Relaxed structures from a DFT study of Ga on Ir's site at the 1/2⟨110⟩ edge dislocation in Ir (Fm-3m)

They can include metastable forms and reference structures, such as a clean host or a free molecule. Learned potentials proposed many of the starting structures, and made any amorphous part.

The defect in the dipole's cell (GaIr743), relaxed in PBEsol with the first 502 atoms held:
744
Lattice="42.242 0 0 0.0701 26.5451 2.3458 0 0 9.383" pbc="T T T"
Ir 19.674 1.133 0.743
Ir 2.668 1.22 0.73
Ir 16.853 1.278 0.72
Ir 5.489 1.352 0.706
Ir 8.315 1.439 0.677
Ir 11.181 1.449 0.669
Ir 14.026 1.4 0.69
Ir 28.224 7.383 0.734
Ir 25.526 7.457 0.736
Ir 22.84 7.565 0.741
Ir 41.702 7.654 0.747
Ir 30.897 0.72 0.81
Ir 33.708 0.748 0.805
Ir 28.086 0.762 0.802
Ir 36.507 0.834 0.788
Ir 25.286 0.861 0.784
Ir 22.484 0.992 0.763
Ir 39.303 0.955 0.769
Ir 42.103 1.085 0.75
Ir 20.177 7.7 0.76
Ir 2.107 7.796 0.775
Ir 17.555 7.863 0.803
Ir 4.707 7.96 0.83
Ir 7.276 8.044 0.896
Ir 9.841 8.022 0.949
Ir 12.414 8.031 0.931
Ir 14.977 8.009 0.867
Ir 6.8 3.602 1.431
Ir 9.733 3.622 1.377
Ir 12.665 3.618 1.392
Ir 26.747 3.003 1.547
Ir 23.969 3.109 1.533
Ir 37.836 3.08 1.538
Ir 21.181 3.238 1.515
Ir 40.616 3.198 1.523
Ir 1.162 3.329 1.503
Ir 18.383 3.382 1.49
Ir 3.962 3.468 1.474
Ir 15.565 3.534 1.456
Ir 24.257 9.728 1.515
Ir 21.604 9.854 1.529
Ir 21.813 16.566 1.547
Ir 29.52 2.937 1.554
Ir 32.292 2.931 1.555
Ir 35.063 2.984 1.55
Ir 18.97 10.005 1.554
Ir 3.313 10.1 1.57
Ir 5.931 10.223 1.606
Ir 13.737 10.248 1.623
Ir 16.351 10.158 1.589
Ir 8.541 10.271 1.633
Ir 11.137 10.272 1.638
Ir 19.172 16.71 1.567
Ir 16.514 16.827 1.579
Ir 5.818 16.881 1.584
Ir 8.494 16.936 1.588
Ir 11.169 16.945 1.59
Ir 13.844 16.908 1.586
Ir 8.284 5.759 2.011
Ir 11.192 5.761 1.983
Ir 14.15 5.728 2.069
Ir 17.116 5.632 2.23
Ir 5.264 5.703 2.182
Ir 30.916 5.138 2.314
Ir 25.435 5.249 2.306
Ir 28.178 5.171 2.312
Ir 33.652 5.159 2.313
Ir 36.393 5.227 2.308
Ir 39.138 5.327 2.3
Ir 22.684 5.359 2.296
Ir 41.892 5.447 2.288
Ir 19.923 5.49 2.277
Ir 2.424 5.579 2.26
Ir 22.99 12.017 2.301
Ir 20.355 12.164 2.323
Ir 23.235 18.714 2.306
Ir 20.597 18.867 2.339
Ir 21.048 25.434 2.341
Ir 40.864 25.39 2.347
Ir 1.424 25.523 2.329
Ir 4.221 25.648 2.309
Ir 18.241 25.573 2.321
Ir 7.017 25.749 2.291
Ir 15.44 25.696 2.301
Ir 9.823 25.798 2.282
Ir 12.638 25.779 2.285
Ir 17.726 12.317 2.352
Ir 4.569 12.395 2.368
Ir 15.094 12.433 2.383
Ir 7.204 12.476 2.398
Ir 9.835 12.503 2.415
Ir 12.462 12.49 2.409
Ir 17.926 18.993 2.353
Ir 4.428 19.056 2.357
Ir 7.128 19.131 2.358
Ir 15.235 19.091 2.356
Ir 9.832 19.166 2.358
Ir 12.534 19.152 2.358
Ir 26.69 25.154 2.39
Ir 23.864 25.29 2.364
Ir 6.901 1.404 3.036
Ir 12.611 1.437 3.022
Ir 9.741 1.451 3.015
Ir 26.686 0.806 3.139
Ir 35.109 0.785 3.143
Ir 23.885 0.924 3.119
Ir 37.904 0.892 3.124
Ir 40.702 1.019 3.105
Ir 21.08 1.062 3.099
Ir 1.263 1.153 3.086
Ir 18.266 1.205 3.077
Ir 4.078 1.289 3.065
Ir 15.44 1.345 3.052
Ir 26.874 7.415 3.08
Ir 24.181 7.507 3.083
Ir 21.505 7.63 3.094
Ir 0.788 7.722 3.104
Ir 18.86 7.777 3.123
Ir 3.413 7.877 3.145
Ir 21.742 14.33 3.109
Ir 19.109 14.479 3.132
Ir 16.465 14.604 3.149
Ir 19.435 21.139 3.143
Ir 2.979 21.211 3.135
Ir 5.723 21.307 3.128
Ir 13.938 21.339 3.125
Ir 16.682 21.254 3.132
Ir 8.463 21.368 3.123
Ir 11.2 21.38 3.123
Ir 29.49 0.733 3.153
Ir 32.305 0.725 3.155
Ir 16.264 7.949 3.179
Ir 5.994 8.019 3.209
Ir 13.695 8.034 3.247
Ir 5.849 14.661 3.157
Ir 8.505 14.715 3.168
Ir 11.159 14.723 3.171
Ir 13.813 14.687 3.163
Ir 25.017 20.865 3.222
Ir 22.2 21.005 3.166
Ir 8.557 8.041 3.273
Ir 11.129 8.018 3.297
Ir 8.262 3.624 3.741
Ir 11.193 3.619 3.722
Ir 19.783 3.308 3.849
Ir 2.56 3.398 3.836
Ir 5.374 3.54 3.803
Ir 16.979 3.456 3.82
Ir 14.134 3.597 3.773
Ir 30.906 2.926 3.9
Ir 28.134 2.964 3.897
Ir 33.677 2.951 3.899
Ir 36.449 3.028 3.89
Ir 25.36 3.052 3.886
Ir 39.225 3.137 3.877
Ir 22.576 3.172 3.871
Ir 42.009 3.262 3.859
Ir 25.59 9.676 3.856
Ir 22.928 9.787 3.867
Ir 20.285 9.927 3.886
Ir 2.001 10.024 3.9
Ir 17.659 10.085 3.916
Ir 4.623 10.17 3.934
Ir 23.126 16.487 3.878
Ir 20.495 16.641 3.904
Ir 4.482 16.838 3.927
Ir 17.845 16.773 3.92
Ir 7.156 16.914 3.933
Ir 9.832 16.946 3.935
Ir 12.507 16.933 3.934
Ir 15.18 16.873 3.929
Ir 1.507 23.342 3.911
Ir 20.944 23.258 3.926
Ir 18.154 23.39 3.906
Ir 4.286 23.459 3.897
Ir 7.058 23.548 3.886
Ir 15.374 23.501 3.892
Ir 9.83 23.593 3.882
Ir 12.601 23.575 3.884
Ir 15.043 10.213 3.953
Ir 7.238 10.257 3.968
Ir 9.84 10.274 3.984
Ir 12.435 10.265 3.979
Ir 23.743 23.113 3.952
Ir 9.744 5.763 4.33
Ir 6.777 5.737 4.43
Ir 12.648 5.752 4.35
Ir 15.676 5.691 4.517
Ir 24.061 5.301 4.647
Ir 37.765 5.274 4.65
Ir 21.305 5.423 4.634
Ir 40.514 5.385 4.641
Ir 1.031 5.513 4.623
Ir 3.833 5.646 4.58
Ir 18.526 5.561 4.604
Ir 24.311 11.953 4.638
Ir 5.619 25.703 4.646
Ir 14.04 25.745 4.637
Ir 8.418 25.781 4.63
Ir 11.232 25.798 4.628
Ir 29.547 5.148 4.66
Ir 32.284 5.142 4.66
Ir 26.807 5.205 4.655
Ir 35.022 5.188 4.657
Ir 21.671 12.089 4.657
Ir 19.04 12.241 4.683
Ir 3.253 12.332 4.699
Ir 5.886 12.443 4.729
Ir 16.41 12.382 4.713
Ir 13.778 12.468 4.744
Ir 21.922 18.794 4.672
Ir 19.265 18.933 4.693
Ir 16.582 19.046 4.701
Ir 5.777 19.098 4.703
Ir 13.885 19.127 4.703
Ir 8.48 19.154 4.704
Ir 11.183 19.165 4.704
Ir 25.277 25.217 4.721
Ir 22.454 25.363 4.698
Ir 19.644 25.504 4.677
Ir 42.266 25.457 4.684
Ir 2.823 25.587 4.665
Ir 16.84 25.638 4.656
Ir 8.52 12.495 4.755
Ir 11.148 12.501 4.761
Ir 28.104 25.104 4.752
Ir 19.675 1.132 5.434
Ir 42.103 1.085 5.442
Ir 2.668 1.22 5.422
Ir 16.853 1.279 5.411
Ir 5.489 1.353 5.398
Ir 8.315 1.439 5.369
Ir 11.181 1.449 5.36
Ir 14.027 1.4 5.381
Ir 28.224 7.383 5.425
Ir 25.526 7.457 5.427
Ir 22.84 7.565 5.433
Ir 41.702 7.653 5.439
Ir 23.057 14.252 5.441
Ir 30.897 0.719 5.501
Ir 33.708 0.748 5.496
Ir 28.086 0.762 5.494
Ir 36.507 0.834 5.479
Ir 25.286 0.861 5.475
Ir 22.484 0.992 5.455
Ir 39.303 0.955 5.46
Ir 20.177 7.7 5.451
Ir 2.107 7.796 5.467
Ir 17.555 7.863 5.494
Ir 4.706 7.96 5.521
Ir 20.427 14.406 5.467
Ir 17.789 14.546 5.487
Ir 4.521 14.617 5.497
Ir 7.177 14.694 5.509
Ir 9.832 14.725 5.517
Ir 12.485 14.711 5.514
Ir 15.139 14.652 5.502
Ir 23.603 20.935 5.532
Ir 20.814 21.075 5.497
Ir 18.057 21.2 5.483
Ir 4.352 21.263 5.477
Ir 7.094 21.343 5.471
Ir 15.309 21.3 5.474
Ir 9.832 21.38 5.468
Ir 12.568 21.366 5.469
Ir 7.276 8.044 5.588
Ir 9.841 8.022 5.641
Ir 12.414 8.031 5.622
Ir 14.977 8.009 5.559
Ir 15.564 3.534 6.148
Ir 6.8 3.602 6.122
Ir 9.733 3.622 6.068
Ir 12.665 3.618 6.084
Ir 29.52 2.937 6.245
Ir 32.292 2.931 6.246
Ir 26.747 3.003 6.238
Ir 35.063 2.984 6.241
Ir 23.969 3.109 6.225
Ir 37.836 3.08 6.229
Ir 21.181 3.238 6.207
Ir 40.616 3.198 6.214
Ir 1.162 3.329 6.194
Ir 18.384 3.381 6.181
Ir 3.962 3.468 6.166
Ir 24.257 9.728 6.206
Ir 21.604 9.854 6.221
Ir 18.97 10.005 6.245
Ir 21.813 16.566 6.238
Ir 2.897 23.403 6.249
Ir 16.763 23.449 6.244
Ir 5.673 23.508 6.236
Ir 13.988 23.544 6.232
Ir 8.444 23.577 6.229
Ir 11.215 23.592 6.228
Ir 3.313 10.1 6.262
Ir 5.931 10.223 6.298
Ir 13.737 10.248 6.314
Ir 16.351 10.158 6.28
Ir 8.541 10.271 6.324
Ir 11.137 10.272 6.33
Ir 19.172 16.71 6.259
Ir 16.514 16.827 6.271
Ir 5.818 16.881 6.276
Ir 8.494 16.936 6.28
Ir 11.169 16.945 6.281
Ir 13.844 16.908 6.277
Ir 25.15 23.037 6.315
Ir 22.343 23.187 6.283
Ir 19.548 23.326 6.261
Ir 8.284 5.759 6.702
Ir 11.192 5.761 6.675
Ir 14.15 5.728 6.76
Ir 17.116 5.632 6.922
Ir 5.264 5.703 6.873
Ir 30.916 5.138 7.006
Ir 25.435 5.249 6.998
Ir 28.178 5.17 7.004
Ir 33.652 5.159 7.005
Ir 36.393 5.227 7
Ir 39.138 5.327 6.992
Ir 22.684 5.359 6.987
Ir 41.892 5.447 6.98
Ir 19.923 5.49 6.968
Ir 2.424 5.579 6.952
Ir 22.99 12.017 6.993
Ir 20.355 12.164 7.015
Ir 17.726 12.317 7.043
Ir 23.235 18.714 6.997
Ir 20.597 18.867 7.031
Ir 17.926 18.993 7.044
Ir 4.428 19.056 7.048
Ir 7.128 19.131 7.049
Ir 15.235 19.091 7.048
Ir 9.832 19.166 7.05
Ir 12.534 19.152 7.049
Ir 21.048 25.434 7.033
Ir 40.864 25.39 7.039
Ir 1.424 25.523 7.02
Ir 4.221 25.648 7.001
Ir 18.241 25.573 7.013
Ir 7.017 25.749 6.983
Ir 15.441 25.696 6.992
Ir 9.823 25.798 6.973
Ir 12.638 25.779 6.977
Ir 4.569 12.395 7.059
Ir 15.094 12.433 7.075
Ir 7.204 12.476 7.089
Ir 9.835 12.503 7.106
Ir 12.462 12.49 7.101
Ir 26.691 25.154 7.082
Ir 23.864 25.29 7.055
Ir 15.44 1.345 7.743
Ir 6.901 1.405 7.728
Ir 12.611 1.437 7.714
Ir 9.741 1.451 7.706
Ir 29.49 0.733 7.845
Ir 32.305 0.726 7.846
Ir 26.686 0.806 7.831
Ir 35.109 0.785 7.834
Ir 23.885 0.924 7.811
Ir 37.904 0.892 7.816
Ir 40.702 1.019 7.797
Ir 21.08 1.062 7.791
Ir 1.264 1.153 7.778
Ir 18.266 1.205 7.769
Ir 4.078 1.289 7.756
Ir 26.874 7.415 7.772
Ir 24.181 7.507 7.775
Ir 21.505 7.63 7.786
Ir 0.788 7.722 7.796
Ir 18.86 7.777 7.815
Ir 3.413 7.877 7.837
Ir 21.742 14.33 7.801
Ir 19.109 14.479 7.824
Ir 16.465 14.604 7.841
Ir 5.849 14.661 7.849
Ir 19.435 21.139 7.835
Ir 2.979 21.211 7.827
Ir 5.723 21.307 7.819
Ir 13.938 21.339 7.817
Ir 16.682 21.254 7.824
Ir 8.463 21.368 7.815
Ir 11.2 21.38 7.814
Ir 16.264 7.949 7.87
Ir 5.994 8.019 7.9
Ir 13.695 8.034 7.938
Ir 8.505 14.715 7.86
Ir 11.159 14.723 7.863
Ir 13.813 14.687 7.855
Ir 25.017 20.865 7.913
Ir 22.2 21.005 7.857
Ir 8.558 8.041 7.964
Ir 11.129 8.018 7.988
Ir 8.262 3.625 8.433
Ir 11.194 3.619 8.413
Ir 19.783 3.308 8.541
Ir 2.56 3.398 8.527
Ir 5.374 3.54 8.494
Ir 16.979 3.456 8.511
Ir 14.134 3.597 8.465
Ir 25.59 9.676 8.547
Ir 30.906 2.926 8.592
Ir 28.134 2.964 8.589
Ir 33.677 2.951 8.591
Ir 36.449 3.028 8.582
Ir 25.359 3.052 8.578
Ir 39.225 3.137 8.568
Ir 22.576 3.172 8.562
Ir 42.009 3.262 8.551
Ir 22.928 9.787 8.558
Ir 20.285 9.927 8.577
Ir 2.001 10.024 8.591
Ir 17.659 10.085 8.608
Ir 4.623 10.17 8.625
Ir 15.043 10.213 8.644
Ir 23.126 16.487 8.569
Ir 20.495 16.641 8.596
Ir 4.482 16.838 8.619
Ir 17.845 16.773 8.612
Ir 7.156 16.914 8.624
Ir 9.832 16.946 8.627
Ir 12.507 16.933 8.625
Ir 15.18 16.873 8.62
Ir 23.743 23.113 8.644
Ir 1.507 23.342 8.603
Ir 20.944 23.258 8.617
Ir 18.154 23.39 8.598
Ir 4.286 23.459 8.588
Ir 7.058 23.548 8.577
Ir 15.374 23.501 8.583
Ir 9.83 23.593 8.574
Ir 12.601 23.575 8.575
Ir 7.238 10.257 8.659
Ir 9.84 10.274 8.675
Ir 12.435 10.265 8.671
Ir 9.744 5.764 9.022
Ir 12.648 5.752 9.041
Ir 6.776 5.737 9.122
Ir 15.676 5.691 9.209
Ir 26.807 5.205 9.347
Ir 35.022 5.188 9.348
Ir 24.061 5.301 9.339
Ir 37.765 5.274 9.342
Ir 21.305 5.423 9.326
Ir 40.515 5.385 9.332
Ir 1.031 5.513 9.315
Ir 3.833 5.646 9.271
Ir 18.526 5.561 9.295
Ir 24.311 11.953 9.33
Ir 21.671 12.089 9.349
Ir 16.84 25.638 9.348
Ir 5.619 25.703 9.337
Ir 14.04 25.745 9.329
Ir 8.418 25.781 9.322
Ir 11.232 25.798 9.319
Ir 29.547 5.148 9.351
Ir 32.284 5.142 9.352
Ir 19.04 12.241 9.374
Ir 3.253 12.332 9.39
Ir 5.886 12.443 9.421
Ir 16.41 12.382 9.404
Ir 8.52 12.495 9.446
Ir 13.777 12.468 9.436
Ir 21.922 18.794 9.363
Ir 19.265 18.933 9.385
Ir 16.582 19.046 9.392
Ir 5.777 19.098 9.395
Ir 13.885 19.127 9.395
Ir 8.48 19.154 9.395
Ir 11.183 19.165 9.395
Ir 28.104 25.105 9.444
Ir 25.277 25.217 9.413
Ir 22.454 25.363 9.389
Ir 19.644 25.504 9.369
Ir 42.266 25.457 9.375
Ir 2.823 25.587 9.356
Ir 11.148 12.501 9.452
Ir 23.057 14.252 10.132
Ir 20.427 14.406 10.159
Ir 17.789 14.546 10.179
Ir 4.521 14.617 10.188
Ir 7.177 14.694 10.201
Ir 9.832 14.725 10.209
Ir 12.485 14.711 10.206
Ir 15.139 14.652 10.194
Ir 23.603 20.935 10.224
Ir 20.814 21.075 10.189
Ir 18.057 21.2 10.175
Ir 4.352 21.263 10.168
Ir 7.094 21.343 10.162
Ir 15.309 21.3 10.166
Ir 9.832 21.38 10.16
Ir 12.568 21.366 10.161
Ir 2.897 23.403 10.941
Ir 16.763 23.449 10.936
Ir 5.673 23.508 10.928
Ir 13.988 23.544 10.924
Ir 8.444 23.577 10.92
Ir 11.215 23.592 10.92
Ir 25.15 23.037 11.006
Ir 22.343 23.187 10.975
Ir 19.548 23.326 10.952
Ir 30.926 7.353 0.733
Ir 33.63 7.372 0.733
Ir 36.332 7.434 0.734
Ir 39.026 7.531 0.736
Ir 26.925 9.634 1.507
Ir 29.598 9.582 1.503
Ir 32.273 9.573 1.503
Ir 34.949 9.617 1.505
Ir 37.622 9.694 1.512
Ir 40.283 9.812 1.523
Ir 0.685 9.95 1.541
Ir 32.276 16.244 1.45
Ir 27.065 16.293 1.476
Ir 29.664 16.252 1.454
Ga 34.857 16.264 1.471
Ir 24.44 16.408 1.514
Ir 37.448 16.373 1.51
Ir 40.089 16.52 1.541
Ir 0.479 16.662 1.564
Ir 3.145 16.787 1.577
Ir 30.962 18.503 2.135
Ir 25.826 18.546 2.246
Ir 28.393 18.486 2.18
Ir 33.537 18.475 2.175
Ir 36.085 18.532 2.235
Ir 28.29 11.824 2.272
Ir 30.945 11.797 2.265
Ir 33.598 11.808 2.271
Ir 25.636 11.898 2.285
Ir 36.252 11.869 2.283
Ir 38.902 11.98 2.296
Ir 41.544 12.115 2.315
Ir 1.937 12.261 2.339
Ir 38.68 18.667 2.299
Ir 41.313 18.823 2.338
Ir 1.737 18.949 2.352
Ir 29.522 25.077 2.417
Ir 32.392 25.074 2.422
Ir 35.229 25.131 2.394
Ir 38.051 25.252 2.368
Ir 29.639 14.029 3.023
Ir 32.27 14.025 3.02
Ir 27.006 14.073 3.048
Ir 29.575 7.362 3.079
Ir 32.278 7.356 3.079
Ir 34.981 7.397 3.079
Ir 37.68 7.479 3.081
Ir 40.367 7.589 3.086
Ir 34.896 14.035 3.058
Ir 37.524 14.147 3.071
Ir 24.373 14.18 3.079
Ir 40.159 14.286 3.1
Ir 0.553 14.429 3.125
Ir 3.196 14.561 3.143
Ir 0.226 21.094 3.146
Ir 36.893 20.836 3.23
Ir 39.701 20.963 3.171
Ir 28.017 20.781 3.395
Ir 33.863 20.772 3.412
Ir 30.953 20.759 3.452
Ir 30.936 9.574 3.847
Ir 33.61 9.586 3.849
Ir 25.746 16.342 3.841
Ir 28.358 16.265 3.811
Ir 30.963 16.251 3.799
Ir 33.562 16.251 3.805
Ir 36.164 16.311 3.842
Ir 28.261 9.602 3.85
Ir 36.287 9.648 3.853
Ir 38.954 9.752 3.861
Ir 41.607 9.879 3.876
Ir 38.778 16.447 3.877
Ir 41.414 16.594 3.903
Ir 1.818 16.728 3.917
Ir 40.962 23.214 3.93
Ir 35.335 22.934 3.995
Ir 26.57 22.961 3.988
Ir 38.157 23.07 3.956
Ir 29.486 22.901 4.052
Ir 32.407 22.902 4.057
Ir 29.675 18.495 4.495
Ir 32.248 18.497 4.488
Ir 34.811 18.476 4.541
Ir 29.616 11.804 4.613
Ir 32.271 11.798 4.613
Ir 34.925 11.824 4.63
Ir 26.962 11.855 4.623
Ir 37.578 11.921 4.635
Ir 27.111 18.5 4.557
Ir 24.536 18.626 4.624
Ir 37.384 18.59 4.611
Ir 40.225 12.044 4.651
Ir 0.62 12.187 4.671
Ir 39.991 18.749 4.666
Ir 0.402 18.889 4.692
Ir 3.081 19.006 4.701
Ir 36.64 25.186 4.725
Ir 39.46 25.322 4.703
Ir 30.955 25.071 4.77
Ir 33.819 25.09 4.754
Ir 30.926 7.353 5.424
Ir 33.63 7.371 5.425
Ir 36.332 7.434 5.426
Ir 39.026 7.532 5.428
Ir 28.322 14.043 5.379
Ir 30.952 14.019 5.365
Ir 33.58 14.03 5.381
Ir 25.688 14.118 5.409
Ir 36.212 14.092 5.408
Ir 38.845 14.21 5.432
Ir 41.478 14.356 5.46
Ir 1.874 14.498 5.48
Ir 38.298 20.896 5.541
Ir 41.09 21.029 5.5
Ir 1.604 21.155 5.486
Ir 26.486 20.815 5.643
Ir 35.39 20.79 5.666
Ir 29.501 20.762 5.789
Ir 32.391 20.76 5.79
Ir 32.25 16.248 6.143
Ir 29.656 16.253 6.145
Ir 26.925 9.634 6.198
Ir 29.598 9.581 6.194
Ir 32.272 9.574 6.193
Ir 34.949 9.62 6.193
Ir 37.622 9.697 6.202
Ir 40.283 9.813 6.214
Ir 0.685 9.95 6.232
Ir 27.052 16.293 6.169
Ir 34.858 16.274 6.165
Ir 24.437 16.409 6.205
Ir 37.478 16.371 6.202
Ir 40.099 16.521 6.234
Ir 0.493 16.664 6.256
Ir 3.149 16.787 6.269
Ir 36.755 23.002 6.319
Ir 39.565 23.145 6.288
Ir 0.114 23.28 6.266
Ir 28.012 22.911 6.367
Ir 30.947 22.902 6.408
Ir 33.885 22.899 6.375
Ir 30.961 18.505 6.828
Ir 25.825 18.548 6.938
Ir 28.392 18.484 6.872
Ir 33.533 18.479 6.862
Ir 36.099 18.513 6.922
Ir 28.289 11.823 6.963
Ir 30.942 11.796 6.955
Ir 33.596 11.81 6.968
Ir 25.635 11.898 6.976
Ir 36.254 11.872 6.978
Ir 38.904 11.98 6.986
Ir 41.545 12.114 7.006
Ir 1.937 12.261 7.03
Ir 38.681 18.67 6.992
Ir 41.313 18.822 7.029
Ir 1.739 18.95 7.044
Ir 29.522 25.078 7.109
Ir 32.395 25.071 7.111
Ir 35.229 25.131 7.087
Ir 38.051 25.253 7.059
Ir 29.637 14.026 7.717
Ir 32.263 14.019 7.717
Ir 27.004 14.073 7.738
Ir 34.895 14.058 7.74
Ir 29.576 7.364 7.771
Ir 32.277 7.356 7.77
Ir 34.981 7.399 7.77
Ir 37.681 7.48 7.772
Ir 40.366 7.592 7.778
Ir 37.53 14.142 7.769
Ir 24.372 14.179 7.771
Ir 40.161 14.283 7.795
Ir 0.554 14.428 7.817
Ir 3.196 14.561 7.835
Ir 0.226 21.094 7.837
Ir 36.871 20.829 7.929
Ir 39.7 20.962 7.861
Ir 28.016 20.782 8.086
Ir 30.951 20.758 8.147
Ir 33.862 20.776 8.095
Ir 28.261 9.602 8.542
Ir 30.938 9.579 8.54
Ir 33.612 9.585 8.54
Ir 36.285 9.646 8.544
Ir 30.963 16.246 8.483
Ir 25.746 16.341 8.533
Ir 28.357 16.265 8.497
Ir 33.557 16.258 8.492
Ir 36.159 16.316 8.527
Ir 38.951 9.759 8.555
Ir 41.607 9.879 8.568
Ir 38.776 16.441 8.56
Ir 41.413 16.593 8.589
Ir 1.817 16.728 8.609
Ir 38.164 23.073 8.648
Ir 40.962 23.213 8.621
Ir 29.485 22.901 8.744
Ir 32.411 22.902 8.744
Ir 35.335 22.937 8.687
Ir 26.57 22.962 8.68
Ir 27.112 18.499 9.248
Ir 29.677 18.488 9.191
Ir 32.256 18.482 9.192
Ir 34.814 18.509 9.224
Ir 29.615 11.804 9.305
Ir 32.267 11.79 9.303
Ir 34.925 11.833 9.315
Ir 26.962 11.855 9.315
Ir 37.58 11.916 9.326
Ir 40.226 12.046 9.343
Ir 24.536 18.626 9.316
Ir 37.382 18.578 9.313
Ir 0.62 12.187 9.363
Ir 39.99 18.747 9.36
Ir 0.401 18.888 9.383
Ir 3.081 19.006 9.393
Ir 33.815 25.092 9.448
Ir 36.641 25.187 9.416
Ir 39.459 25.322 9.394
Ir 30.958 25.07 9.46
Ir 28.321 14.042 10.07
Ir 30.952 14.019 10.057
Ir 33.58 14.024 10.07
Ir 25.689 14.12 10.101
Ir 36.21 14.085 10.098
Ir 38.841 14.214 10.126
Ir 41.477 14.355 10.151
Ir 1.873 14.499 10.172
Ir 38.296 20.892 10.229
Ir 41.088 21.028 10.192
Ir 1.603 21.155 10.178
Ir 26.485 20.814 10.333
Ir 35.361 20.796 10.372
Ir 29.502 20.762 10.479
Ir 32.396 20.756 10.48
Ir 36.756 23.003 11.007
Ir 39.565 23.145 10.979
Ir 0.114 23.279 10.957
Ir 28.011 22.91 11.058
Ir 30.953 22.901 11.098
Ir 33.878 22.905 11.07
